Relaxed surfaces of Ti4MoC5 (P63/mmc)

Miller indices refer to the conventional cell with roughly a = 3.0 Å, c = 25.4 Å. A slab's termination, or an adsorbate's site, needn't be the most stable one. Unless it was free, the lattice is the bulk crystal's, which may come from another functional.

A (10-11) slab with C3Mo2Ti4 beyond the crystal's formula (C43Mo10Ti36), relaxed in r2SCAN:
89
Lattice="3.045 0 0 1.5225 25.3231 0 0 0 29.9993" pbc="T T F"
Mo 1.523 18.67 7.604
C 3.045 17.29 8.095
C 3.045 19.913 8.374
Ti 1.523 16.024 8.922
Ti 3.045 10.703 9.365
Ti 1.523 20.984 9.45
C 3.045 14.66 9.551
C 1.523 9.493 9.886
Mo 3.045 18.416 10.002
Ti 1.523 13.399 10.318
C 3.045 22.176 10.347
C 1.523 17.047 10.718
Ti 3.045 8.2 10.815
Ti 1.523 0.676 10.946
C 3.045 11.932 10.946
C 1.523 19.606 10.989
C 1.523 6.8 11.436
Ti 1.523 23.249 11.37
Ti 3.045 15.716 11.486
C 3.045 1.771 11.684
Ti 1.523 10.649 11.86
Ti 3.045 20.748 12.028
C 1.523 14.365 12.152
Mo 3.045 5.715 12.316
C 3.045 24.519 12.297
C 3.045 9.287 12.556
Mo 1.523 18.147 12.584
Ti 1.523 2.89 12.821
Ti 3.045 13.03 12.944
C 1.523 21.918 12.97
C 3.045 16.79 13.331
Ti 3.045 0.281 13.415
Ti 1.523 8.026 13.371
C 3.045 19.327 13.609
C 3.045 4.062 13.727
C 1.523 11.701 13.664
Ti 3.045 23.08 13.999
C 3.045 6.646 14.076
Ti 1.523 15.425 14.068
C 1.523 1.508 14.366
Ti 3.045 10.383 14.453
Ti 1.523 20.508 14.622
Mo 1.523 5.226 14.799
C 3.045 14.093 14.792
C 1.523 24.225 15
C 1.523 9.033 15.207
Mo 3.045 17.9 15.2
Ti 3.045 2.618 15.377
Ti 1.523 12.743 15.546
C 3.045 21.618 15.634
Ti 3.045 7.701 15.931
C 1.523 16.481 15.923
Ti 1.523 0.046 16.001
C 3.045 11.425 16.335
C 1.523 19.064 16.272
C 1.523 3.799 16.39
Ti 3.045 15.101 16.629
Ti 1.523 22.845 16.584
C 1.523 6.336 16.668
C 3.045 1.208 17.029
Ti 1.523 10.096 17.055
Ti 3.045 20.236 17.179
Mo 3.045 4.979 17.415
C 1.523 13.839 17.443
Mo 1.523 17.411 17.683
C 3.045 23.93 17.702
C 3.045 8.761 17.847
Ti 1.523 2.378 17.971
Ti 3.045 12.477 18.139
C 1.523 21.355 18.316
Ti 1.523 7.41 18.513
C 3.045 16.326 18.563
Ti 1.523 25.2 18.629
C 3.045 3.52 19.011
C 1.523 11.194 19.053
Ti 3.045 22.45 19.054
Ti 1.523 14.926 19.184
C 3.045 6.079 19.281
C 1.523 0.95 19.653
Ti 3.045 9.727 19.681
Mo 1.523 4.71 19.997
C 3.045 13.633 20.114
C 1.523 8.466 20.448
Ti 3.045 2.142 20.55
Ti 1.523 12.423 20.634
Ti 3.045 7.103 21.078
C 1.523 3.213 21.625
C 1.523 5.836 21.904
Mo 3.045 4.457 22.396

A (10-11) slab with MoTi2 beyond the crystal's formula (C45Mo10Ti38), relaxed in r2SCAN:
93
Lattice="3.045 0 0 1.5225 25.3231 0 0 0 29.9993" pbc="T T F"
Mo 1.523 18.646 7.581
C 3.045 17.282 8.086
C 3.045 19.893 8.356
Ti 1.523 16.02 8.923
Ti 3.045 23.719 8.941
Ti 3.045 10.699 9.367
Ti 1.523 20.974 9.383
C 3.045 14.659 9.552
C 1.523 24.796 9.693
C 1.523 9.492 9.886
Mo 3.045 18.416 9.999
Ti 1.523 13.402 10.323
C 3.045 22.226 10.302
C 1.523 17.051 10.717
Ti 3.045 8.199 10.816
Ti 1.523 0.601 10.874
C 3.045 11.933 10.945
C 1.523 19.623 10.962
C 1.523 6.798 11.439
Ti 1.523 23.338 11.416
Ti 3.045 15.725 11.485
C 3.045 1.777 11.711
Ti 1.523 10.649 11.862
Ti 3.045 20.78 12.01
C 1.523 14.367 12.152
Mo 3.045 5.716 12.32
C 3.045 24.511 12.373
C 3.045 9.289 12.558
Mo 1.523 18.144 12.585
Ti 1.523 2.854 12.783
Ti 3.045 13.033 12.945
C 1.523 21.907 12.982
C 3.045 16.794 13.332
Ti 3.045 0.303 13.416
Ti 1.523 8.025 13.371
C 3.045 19.326 13.6
C 3.045 4.069 13.717
C 1.523 11.701 13.664
Ti 3.045 23.074 14.001
C 3.045 6.649 14.076
Ti 1.523 15.432 14.065
C 1.523 1.509 14.369
Ti 3.045 10.382 14.455
Ti 1.523 20.493 14.616
Mo 1.523 5.229 14.795
C 3.045 14.093 14.792
C 1.523 24.225 15
C 1.523 9.033 15.208
Mo 3.045 17.897 15.204
Ti 3.045 2.633 15.384
Ti 1.523 12.745 15.545
C 3.045 21.617 15.63
Ti 3.045 7.694 15.934
C 1.523 16.477 15.923
Ti 1.523 0.053 15.999
C 3.045 11.425 16.336
C 1.523 19.057 16.283
C 1.523 3.8 16.399
Ti 3.045 15.101 16.628
Ti 1.523 22.824 16.583
C 1.523 6.332 16.667
C 3.045 1.219 17.017
Ti 1.523 10.093 17.054
Ti 3.045 20.272 17.216
Mo 3.045 4.982 17.414
C 1.523 13.838 17.442
C 3.045 23.938 17.626
Mo 1.523 17.41 17.679
C 3.045 8.76 17.847
Ti 1.523 2.346 17.989
Ti 3.045 12.477 18.138
C 1.523 21.349 18.288
Ti 1.523 7.401 18.514
C 3.045 16.329 18.561
Ti 1.523 25.111 18.583
C 3.045 3.504 19.037
C 1.523 11.193 19.054
Ti 3.045 22.525 19.125
Ti 1.523 14.928 19.183
C 3.045 6.075 19.282
C 1.523 0.9 19.697
Ti 3.045 9.724 19.676
Mo 1.523 4.71 20
C 3.045 13.635 20.113
C 1.523 23.653 20.306
C 1.523 8.467 20.447
Ti 3.045 2.153 20.616
Ti 1.523 12.427 20.632
Ti 3.045 7.106 21.077
Ti 3.045 24.73 21.059
C 1.523 3.233 21.644
C 1.523 5.844 21.914
Mo 3.045 4.48 22.418

A (10-11) slab with CMo2Ti2 beyond the crystal's formula (C41Mo10Ti34), relaxed in r2SCAN:
85
Lattice="3.045 0 0 1.5225 25.3231 0 0 0 29.9993" pbc="T T F"
Mo 1.523 18.649 7.622
C 3.045 17.274 8.121
C 3.045 19.901 8.38
Ti 1.523 15.997 8.955
Ti 1.523 20.975 9.456
C 3.045 14.657 9.585
Mo 3.045 18.41 10.016
C 3.045 22.17 10.349
Ti 1.523 13.387 10.396
C 1.523 17.048 10.74
Ti 3.045 8.095 10.832
Ti 1.523 0.662 10.939
C 3.045 12.005 11.019
C 1.523 19.603 10.999
C 1.523 6.812 11.389
Ti 1.523 23.242 11.372
Ti 3.045 15.718 11.518
C 3.045 1.76 11.673
Ti 1.523 10.772 11.803
Ti 3.045 20.744 12.036
C 1.523 14.394 12.207
Mo 3.045 5.68 12.315
C 3.045 24.512 12.296
C 3.045 9.294 12.439
Mo 1.523 18.152 12.602
Ti 1.523 2.881 12.809
Ti 3.045 13.062 12.989
C 1.523 21.918 12.975
Ti 1.523 8.032 13.316
Ti 3.045 0.276 13.41
C 3.045 16.8 13.36
C 3.045 19.332 13.621
C 3.045 4.049 13.717
C 1.523 11.706 13.661
C 3.045 6.636 14.041
Ti 3.045 23.078 14.002
Ti 1.523 15.433 14.114
C 1.523 1.502 14.359
Ti 3.045 10.386 14.415
Ti 1.523 20.511 14.632
Mo 1.523 5.219 14.787
C 3.045 14.094 14.841
C 1.523 24.225 15
C 1.523 9.033 15.159
Mo 3.045 17.907 15.212
Ti 3.045 2.615 15.367
Ti 1.523 12.741 15.584
C 3.045 21.625 15.64
Ti 3.045 7.693 15.886
Ti 1.523 0.048 15.998
C 1.523 16.49 15.958
C 3.045 11.421 16.338
C 1.523 19.077 16.283
C 1.523 3.794 16.378
C 1.523 6.326 16.639
Ti 1.523 22.85 16.589
Ti 3.045 15.094 16.683
C 3.045 1.208 17.024
Ti 1.523 10.064 17.01
Ti 3.045 20.246 17.191
Mo 3.045 4.974 17.398
C 1.523 13.832 17.56
Mo 1.523 17.446 17.684
C 3.045 23.937 17.703
C 3.045 8.732 17.792
Ti 1.523 2.382 17.963
Ti 3.045 12.354 18.196
C 1.523 21.367 18.326
Ti 1.523 7.408 18.482
C 3.045 16.315 18.61
Ti 1.523 25.207 18.627
C 3.045 3.523 19
C 1.523 11.121 18.98
Ti 3.045 22.464 19.06
Ti 1.523 15.031 19.167
C 3.045 6.078 19.259
Ti 3.045 9.739 19.603
C 1.523 0.957 19.65
Mo 1.523 4.716 19.983
C 1.523 8.469 20.414
Ti 3.045 2.152 20.543
Ti 3.045 7.129 21.045
C 1.523 3.226 21.619
C 1.523 5.852 21.878
Mo 3.045 4.477 22.377

A (10-11) slab with MoTi2 beyond the crystal's formula (C45Mo10Ti38), relaxed in r2SCAN:
93
Lattice="3.045 0 0 1.5225 25.3231 0 0 0 31.2208" pbc="T T F"
Ti 3.045 21.286 7.57
Mo 1.523 18.647 8.235
C 1.523 22.391 8.321
C 3.045 17.27 8.702
C 3.045 19.882 9.046
Ti 3.045 23.57 9.478
Ti 1.523 16.013 9.563
Ti 1.523 21.013 10.073
C 3.045 14.671 10.202
C 1.523 24.738 10.316
Mo 3.045 18.423 10.641
Ti 1.523 13.405 11.011
C 3.045 22.18 11.019
Ti 1.523 0.517 11.41
Ti 3.045 8.103 11.433
C 1.523 17.06 11.361
C 3.045 12.018 11.635
C 1.523 19.6 11.661
C 1.523 6.82 11.983
Ti 1.523 23.313 12.036
Ti 3.045 15.733 12.133
C 3.045 1.731 12.285
Ti 1.523 10.787 12.414
Ti 3.045 20.756 12.672
C 1.523 14.404 12.826
Mo 3.045 5.681 12.902
C 3.045 9.301 13.04
C 3.045 24.488 12.982
Mo 1.523 18.145 13.247
Ti 1.523 2.821 13.321
Ti 3.045 13.072 13.602
C 1.523 21.903 13.642
Ti 1.523 8.036 13.914
Ti 3.045 0.293 13.987
C 3.045 16.799 13.994
C 3.045 4.05 14.269
C 1.523 11.711 14.273
C 3.045 19.323 14.271
C 3.045 6.64 14.629
Ti 3.045 23.062 14.638
Ti 1.523 15.441 14.735
C 1.523 1.5 14.938
Ti 3.045 10.385 15.024
Ti 1.523 20.487 15.289
Mo 1.523 5.224 15.363
C 3.045 14.093 15.462
C 1.523 24.225 15.61
C 1.523 9.033 15.759
Ti 3.045 2.639 15.932
Mo 3.045 17.902 15.858
Ti 1.523 12.741 16.197
C 3.045 21.626 16.283
Ti 3.045 7.685 16.486
Ti 1.523 0.065 16.583
C 1.523 16.486 16.592
C 3.045 11.415 16.948
C 1.523 3.803 16.95
C 1.523 19.076 16.952
C 1.523 6.327 17.226
Ti 1.523 22.834 17.234
Ti 3.045 15.09 17.307
C 3.045 1.223 17.578
Ti 1.523 10.054 17.619
Ti 3.045 20.306 17.9
Mo 3.045 4.981 17.974
C 1.523 13.825 18.181
C 3.045 23.962 18.239
Mo 1.523 17.445 18.319
C 3.045 8.722 18.395
Ti 1.523 2.37 18.548
Ti 3.045 12.339 18.807
C 1.523 21.395 18.936
Ti 1.523 7.393 19.088
C 3.045 16.306 19.238
Ti 1.523 25.136 19.185
C 3.045 3.527 19.559
C 1.523 11.108 19.585
Ti 1.523 15.023 19.788
Ti 3.045 22.609 19.811
C 3.045 6.066 19.86
C 1.523 0.946 20.202
Ti 3.045 9.722 20.21
Mo 1.523 4.703 20.58
C 1.523 23.711 20.905
C 1.523 8.456 21.019
Ti 3.045 2.113 21.148
Ti 3.045 7.113 21.658
Ti 3.045 24.879 21.743
C 1.523 3.244 22.174
C 1.523 5.856 22.519
C 3.045 0.735 22.9
Mo 3.045 4.479 22.986
Ti 1.523 1.841 23.65

A (10-11) slab with C4Mo3Ti4 beyond the crystal's formula (C39Mo10Ti32), relaxed in r2SCAN:
81
Lattice="3.045 0 0 1.5225 25.3231 0 0 0 29.9993" pbc="T T F"
Mo 1.523 18.677 7.655
C 3.045 17.298 8.142
C 3.045 19.923 8.421
Ti 1.523 16.018 8.971
Ti 1.523 21.004 9.501
C 3.045 14.673 9.597
Mo 3.045 18.425 10.042
Ti 1.523 13.4 10.402
C 3.045 22.184 10.389
Ti 3.045 8.128 10.815
C 1.523 17.06 10.763
C 3.045 12.016 11.02
C 1.523 19.608 11.033
C 1.523 6.841 11.367
Ti 1.523 23.261 11.446
Ti 3.045 15.724 11.532
Ti 1.523 10.779 11.798
Ti 3.045 20.76 12.066
C 1.523 14.4 12.218
Mo 3.045 5.689 12.275
C 3.045 24.479 12.328
C 3.045 9.303 12.44
Mo 1.523 18.154 12.63
Ti 1.523 2.962 12.86
Ti 3.045 13.065 12.994
C 1.523 21.905 13.026
Ti 3.045 0.203 13.348
Ti 1.523 8.038 13.304
C 3.045 16.795 13.376
C 3.045 4.032 13.68
C 1.523 11.71 13.661
C 3.045 19.332 13.654
C 3.045 6.628 14.023
Ti 3.045 23.053 14.044
Ti 1.523 15.433 14.127
C 1.523 1.509 14.273
Ti 3.045 10.388 14.41
Ti 1.523 20.529 14.651
Mo 1.523 5.234 14.777
C 3.045 14.093 14.85
C 1.523 24.225 15
C 1.523 9.033 15.149
Mo 3.045 17.892 15.222
Ti 3.045 2.597 15.348
Ti 1.523 12.738 15.589
C 3.045 21.617 15.726
Ti 3.045 7.694 15.873
Ti 1.523 0.073 15.955
C 1.523 16.499 15.976
C 1.523 3.794 16.346
C 3.045 11.416 16.338
C 1.523 19.094 16.32
C 1.523 6.331 16.623
Ti 3.045 15.088 16.695
Ti 1.523 22.923 16.652
C 3.045 1.221 16.973
Ti 1.523 10.062 17.005
Ti 3.045 20.164 17.139
Mo 3.045 4.972 17.369
C 1.523 13.824 17.56
Mo 1.523 17.437 17.724
C 3.045 23.971 17.671
C 3.045 8.727 17.781
Ti 1.523 2.366 17.933
Ti 3.045 12.347 18.201
Ti 1.523 7.402 18.467
C 3.045 16.285 18.632
Ti 1.523 25.188 18.553
C 3.045 3.518 18.966
C 1.523 11.11 18.979
C 3.045 6.067 19.237
Ti 1.523 14.999 19.184
C 1.523 0.942 19.611
Ti 3.045 9.726 19.597
Mo 1.523 4.702 19.957
C 1.523 8.453 20.403
Ti 3.045 2.122 20.498
Ti 3.045 7.108 21.028
C 1.523 3.203 21.578
C 1.523 5.829 21.858
Mo 3.045 4.449 22.345

A (10-11) slab with C4MoTi4 beyond the crystal's formula (C39Mo8Ti32), relaxed in r2SCAN:
79
Lattice="3.045 0 0 1.5225 25.3231 0 0 0 29.9993" pbc="T T F"
Mo 1.523 18.619 7.667
C 3.045 17.251 8.172
C 3.045 19.871 8.422
Ti 1.523 15.966 8.998
Ti 1.523 20.948 9.487
C 3.045 14.638 9.626
Mo 3.045 18.386 10.071
Ti 1.523 13.334 10.431
C 3.045 22.149 10.374
C 1.523 17.026 10.789
Ti 1.523 0.701 10.957
C 1.523 19.578 11.044
C 3.045 11.985 11.051
Ti 1.523 23.231 11.39
Ti 3.045 15.7 11.547
C 3.045 1.783 11.681
Ti 1.523 10.692 11.864
Ti 3.045 20.723 12.057
C 1.523 14.373 12.243
C 3.045 24.521 12.292
C 3.045 9.318 12.492
Mo 1.523 18.127 12.673
Ti 1.523 2.907 12.856
Ti 3.045 13.043 12.99
C 1.523 21.907 12.989
Ti 1.523 8.04 13.306
Ti 3.045 0.292 13.417
C 3.045 16.777 13.424
C 3.045 4.099 13.66
C 1.523 11.7 13.688
C 3.045 19.303 13.668
C 3.045 6.643 13.916
Ti 3.045 23.07 14.01
Ti 1.523 15.439 14.131
C 1.523 1.508 14.369
Ti 3.045 10.378 14.425
Mo 1.523 5.292 14.63
Ti 1.523 20.479 14.627
C 3.045 14.108 14.866
C 1.523 24.225 15
C 1.523 9.018 15.134
Ti 3.045 2.647 15.372
Mo 3.045 17.834 15.369
Ti 1.523 12.748 15.574
C 3.045 21.619 15.63
Ti 3.045 7.688 15.868
Ti 1.523 0.056 15.99
C 1.523 16.483 16.084
C 1.523 3.823 16.331
C 3.045 11.426 16.311
C 1.523 19.027 16.339
C 1.523 6.349 16.575
Ti 1.523 22.834 16.582
Ti 3.045 15.086 16.693
C 3.045 1.219 17.01
Ti 1.523 10.083 17.01
Ti 3.045 20.219 17.143
Mo 3.045 4.999 17.327
C 1.523 13.808 17.507
C 3.045 23.929 17.708
C 3.045 8.753 17.756
Ti 1.523 2.403 17.942
Ti 3.045 12.434 18.136
C 1.523 21.343 18.318
Ti 1.523 7.426 18.452
Ti 1.523 25.218 18.61
C 1.523 11.142 18.949
C 3.045 3.549 18.955
Ti 3.045 22.425 19.042
C 3.045 6.1 19.211
C 1.523 0.978 19.625
Ti 3.045 9.792 19.568
Mo 1.523 4.74 19.928
C 1.523 8.488 20.373
Ti 3.045 2.179 20.512
Ti 3.045 7.16 21.001
C 1.523 3.255 21.577
C 1.523 5.875 21.827
Mo 3.045 4.507 22.332

A (10-11) slab with C2MoTi2 beyond the crystal's formula (C47Mo10Ti38), relaxed in r2SCAN:
95
Lattice="3.045 0 0 1.5225 25.3231 0 0 0 32.622" pbc="T T F"
Mo 1.523 18.637 7.666
C 3.045 17.262 8.161
C 3.045 19.887 8.427
Ti 1.523 15.974 8.99
Ti 1.523 20.968 9.504
C 3.045 14.639 9.62
Mo 3.045 18.392 10.057
Ti 1.523 13.338 10.428
C 3.045 22.152 10.397
C 1.523 17.027 10.776
C 1.523 19.579 11.04
C 3.045 11.983 11.053
Ti 1.523 23.236 11.444
Ti 3.045 15.699 11.541
Ti 1.523 10.692 11.87
Ti 3.045 20.722 12.069
C 1.523 14.375 12.234
C 3.045 24.46 12.339
C 3.045 9.316 12.502
Mo 1.523 18.126 12.655
Ti 1.523 2.986 12.939
Ti 3.045 13.035 12.99
C 1.523 21.88 13.019
Ti 1.523 8.056 13.33
Ti 3.045 0.191 13.356
C 3.045 16.775 13.402
C 3.045 4.094 13.659
C 1.523 11.701 13.682
C 3.045 19.298 13.669
C 3.045 6.659 13.953
Ti 3.045 23.034 14.044
Ti 1.523 15.425 14.139
C 1.523 1.516 14.277
Ti 3.045 10.387 14.443
Mo 1.523 5.337 14.675
Ti 1.523 20.476 14.67
C 3.045 14.1 14.851
C 1.523 24.221 14.981
C 1.523 9.028 15.144
Mo 3.045 17.855 15.292
Ti 3.045 2.638 15.386
Ti 1.523 12.758 15.588
C 3.045 21.626 15.656
Ti 3.045 7.709 15.899
Ti 1.523 0.045 15.978
C 1.523 16.496 16.031
C 1.523 3.819 16.337
C 3.045 11.426 16.311
C 1.523 19.033 16.285
C 1.523 6.355 16.591
Ti 1.523 22.806 16.644
Ti 3.045 15.142 16.723
C 3.045 1.226 16.966
Ti 1.523 10.094 17.034
Ti 3.045 20.213 17.236
Mo 3.045 4.997 17.33
C 1.523 13.824 17.478
C 3.045 23.953 17.641
C 3.045 8.752 17.771
Mo 1.523 17.515 17.947
Ti 1.523 2.376 17.952
Ti 3.045 12.465 18.179
C 1.523 21.336 18.345
Ti 1.523 7.427 18.483
Ti 1.523 25.141 18.578
C 3.045 16.193 18.669
C 1.523 11.151 18.94
C 3.045 3.554 18.953
C 3.045 18.757 18.963
C 3.045 6.076 19.22
Ti 1.523 14.796 19.292
Ti 3.045 22.661 19.266
C 1.523 0.971 19.603
Ti 3.045 9.817 19.632
Ti 1.523 19.866 19.683
Mo 1.523 4.725 19.967
C 3.045 13.535 20.12
C 1.523 23.715 20.283
C 1.523 8.476 20.388
Ti 3.045 2.129 20.553
Ti 1.523 12.16 20.752
Ti 3.045 7.152 21.081
Ti 3.045 24.939 21.178
C 1.523 3.272 21.582
C 3.045 10.868 21.569
C 1.523 5.825 21.846
C 3.045 0.699 22.225
Ti 1.523 9.514 22.194
Mo 3.045 4.459 22.565
C 3.045 8.213 23.002
Ti 1.523 1.884 23.118
Ti 1.523 6.878 23.632
C 3.045 2.965 24.195
C 3.045 5.59 24.461
Mo 1.523 4.215 24.956

A (10-11) slab with CTi2 beyond the crystal's formula (C41Mo8Ti34), relaxed in r2SCAN:
83
Lattice="3.045 0 0 1.5225 25.3231 0 0 0 29.9993" pbc="T T F"
Mo 1.523 18.602 7.645
C 3.045 17.249 8.165
C 3.045 19.859 8.401
Ti 1.523 15.966 9
Ti 3.045 23.705 8.958
Ti 1.523 20.95 9.414
C 3.045 14.641 9.627
C 1.523 24.781 9.703
Mo 3.045 18.393 10.068
C 3.045 22.21 10.322
Ti 1.523 13.339 10.436
C 1.523 17.033 10.788
Ti 1.523 0.612 10.882
C 1.523 19.601 11.013
C 3.045 11.988 11.055
Ti 1.523 23.333 11.427
Ti 3.045 15.711 11.548
C 3.045 1.779 11.717
Ti 1.523 10.693 11.866
Ti 3.045 20.761 12.031
C 1.523 14.378 12.244
C 3.045 24.514 12.376
C 3.045 9.319 12.494
Mo 1.523 18.129 12.67
Ti 1.523 2.863 12.82
Ti 3.045 13.049 12.991
C 1.523 21.902 12.998
Ti 1.523 8.034 13.307
Ti 3.045 0.317 13.419
C 3.045 16.781 13.421
C 3.045 4.102 13.663
C 1.523 11.702 13.689
C 3.045 19.308 13.657
C 3.045 6.636 13.909
Ti 3.045 23.07 14.005
Ti 1.523 15.452 14.131
C 1.523 1.509 14.376
Ti 3.045 10.374 14.426
Mo 1.523 5.278 14.63
Ti 1.523 20.476 14.609
C 3.045 14.112 14.866
C 1.523 24.225 15
C 1.523 9.015 15.134
Ti 3.045 2.651 15.391
Mo 3.045 17.848 15.37
Ti 1.523 12.752 15.574
C 3.045 21.617 15.624
Ti 3.045 7.674 15.868
Ti 1.523 0.056 15.994
C 1.523 16.49 16.09
C 1.523 3.818 16.343
C 3.045 11.424 16.31
C 1.523 19.024 16.337
C 1.523 6.345 16.578
Ti 1.523 22.81 16.58
Ti 3.045 15.092 16.693
C 3.045 1.224 17.001
Ti 1.523 10.077 17.008
Ti 3.045 20.263 17.179
Mo 3.045 4.997 17.329
C 1.523 13.807 17.506
C 3.045 23.935 17.623
C 3.045 8.748 17.755
Ti 1.523 2.365 17.969
Ti 3.045 12.434 18.133
C 1.523 21.348 18.282
Ti 1.523 7.415 18.452
Ti 1.523 25.117 18.572
C 1.523 11.138 18.945
C 3.045 3.525 18.986
Ti 3.045 22.514 19.117
C 3.045 6.093 19.211
Ti 3.045 9.787 19.563
C 1.523 0.916 19.677
Mo 1.523 4.734 19.932
C 1.523 23.668 20.296
C 1.523 8.486 20.373
Ti 3.045 2.176 20.585
Ti 3.045 7.16 20.999
Ti 3.045 24.744 21.042
C 1.523 3.267 21.598
C 1.523 5.877 21.835
Mo 3.045 4.524 22.355

A (10-11) slab with C3Ti6 beyond the crystal's formula (C43Mo8Ti38), relaxed in r2SCAN:
89
Lattice="3.045 0 0 1.5225 25.3231 0 0 0 28.5981" pbc="T T F"
Ti 3.045 21.253 7.538
Mo 1.523 18.674 8.192
C 1.523 22.382 8.299
Ti 3.045 13.432 8.48
C 3.045 17.291 8.663
Ti 3.045 0.996 8.946
C 1.523 12.227 8.993
C 3.045 19.88 9.04
Ti 3.045 23.543 9.398
Ti 1.523 16.046 9.47
C 1.523 2.068 9.689
Ti 3.045 10.863 9.918
C 3.045 14.621 10.113
Ti 1.523 21.008 10.053
C 1.523 24.796 10.271
C 1.523 9.554 10.504
Mo 3.045 18.419 10.636
Ti 3.045 3.196 10.873
Ti 1.523 13.303 10.973
C 3.045 22.205 10.976
C 1.523 17.042 11.317
Ti 1.523 0.583 11.419
Ti 3.045 8.276 11.371
C 1.523 19.593 11.649
C 1.523 4.376 11.685
C 3.045 11.953 11.668
C 1.523 6.9 11.954
Ti 1.523 23.352 12.008
Ti 3.045 15.699 12.077
C 3.045 1.786 12.365
Ti 1.523 10.643 12.465
Ti 3.045 20.767 12.634
Mo 3.045 5.567 12.668
C 1.523 14.38 12.799
C 3.045 24.506 12.977
C 3.045 9.283 13.167
Mo 1.523 18.137 13.252
Ti 1.523 2.92 13.399
Ti 3.045 13.033 13.553
C 1.523 21.91 13.608
Ti 1.523 7.964 13.936
Ti 3.045 0.324 13.995
C 3.045 16.779 13.97
C 3.045 19.311 14.24
C 1.523 11.7 14.299
C 3.045 4.09 14.358
C 3.045 6.621 14.628
Ti 3.045 23.077 14.603
Ti 1.523 15.436 14.662
C 1.523 1.491 14.99
Ti 3.045 10.368 15.045
Ti 1.523 20.481 15.199
Mo 1.523 5.264 15.346
C 3.045 14.118 15.431
C 1.523 24.218 15.622
C 1.523 9.021 15.799
Mo 3.045 17.834 15.93
Ti 3.045 2.633 15.964
Ti 1.523 12.757 16.133
C 3.045 21.615 16.233
Ti 3.045 7.701 16.521
Ti 1.523 0.049 16.59
C 1.523 16.501 16.644
C 1.523 3.808 16.949
C 3.045 11.448 16.93
C 1.523 19.025 16.913
Ti 3.045 15.124 17.227
Ti 1.523 22.818 17.179
C 1.523 6.359 17.281
C 3.045 1.196 17.622
Ti 1.523 10.098 17.625
Ti 3.045 20.205 17.725
Mo 3.045 4.982 17.963
C 1.523 13.847 18.094
C 3.045 23.927 18.327
Ti 1.523 2.393 18.545
C 3.045 8.78 18.485
Ti 3.045 12.538 18.68
C 1.523 21.333 18.909
Ti 1.523 7.355 19.128
Ti 1.523 25.181 19.2
C 3.045 3.521 19.558
C 1.523 11.173 19.605
Ti 3.045 22.405 19.652
C 3.045 6.11 19.935
Ti 3.045 9.969 20.118
C 1.523 1.019 20.299
Mo 1.523 4.727 20.406
Ti 3.045 2.148 21.06
